Relaxed structures from a DFT study of the aqueous cleavage of the Si-O bond of Si(OH)2F-OSiH3 (a cluster model of SiO2) by HF; no further explicit waters

They can include metastable forms and fragments. Learned potentials proposed many of the starting structures.

The reactants' complex (2 F, 6 H, 3 O and 2 Si atoms, singlet), relaxed in B3LYP-D4 in a continuum of water:
13
pbc="F F F"
O 0.245 1.413 -1.071
Si -0.948 0.657 -0.237
O -1.86 1.669 0.632
F -1.981 0.023 -1.284
O -0.247 -0.504 0.601
Si 0.329 -2.01 0.964
F 2.658 0.683 -1.354
H 1.737 0.956 -1.245
H -1.475 2.198 1.347
H 0.214 -2.199 2.426
H -0.479 -3.022 0.245
H 1.745 -2.089 0.543
H 0.061 2.227 -1.569

The products' complex (2 F, 6 H, 3 O and 2 Si atoms, singlet), relaxed in B3LYP-D4 in a continuum of water:
13
pbc="F F F"
O -0.823 1.575 0.75
Si -0.081 1.95 -0.632
O -0.208 0.771 -1.704
F -0.691 3.271 -1.293
O -0.145 -1.676 -0.682
Si 0.42 -1.929 0.874
F 1.445 2.342 -0.343
H -0.684 2.087 1.562
H -0.817 -2.274 -1.049
H 1.099 -3.243 0.963
H 1.375 -0.824 1.099
H -0.694 -1.873 1.849
H -0.195 -0.177 -1.392

An intermediate (2 F, 6 H, 3 O and 2 Si atoms, singlet), relaxed in B3LYP-D4 in a continuum of water:
13
pbc="F F F"
O 0.624 0.911 -1.86
Si -0.58 0.08 -1.11
O -0.372 -1.366 -0.356
F -1.865 0.967 -0.671
O 0.257 0.739 0.563
Si 0.645 -0.166 1.963
F -1.305 -0.519 -2.484
H 0.583 0.902 -2.828
H -0.711 -2.15 -0.814
H 1.141 0.856 2.91
H -0.58 -0.806 2.471
H 1.703 -1.139 1.64
H 0.459 1.691 0.575

An intermediate (2 F, 6 H, 3 O and 2 Si atoms, singlet), relaxed in B3LYP-D4 in a continuum of water:
13
pbc="F F F"
O 1.196 -1.699 0.737
Si -0.443 -0.86 -0.107
O -1.156 -1.422 1.259
F -1.827 -0.299 -0.843
O 0.386 0.543 -0.12
Si 0.189 2.111 -0.609
F -0.084 -1.885 -1.307
H 1.376 -1.411 1.649
H -2.104 -1.235 1.334
H -0.991 2.711 0.056
H 1.414 2.843 -0.217
H 0.017 2.169 -2.08
H 2.026 -1.565 0.248
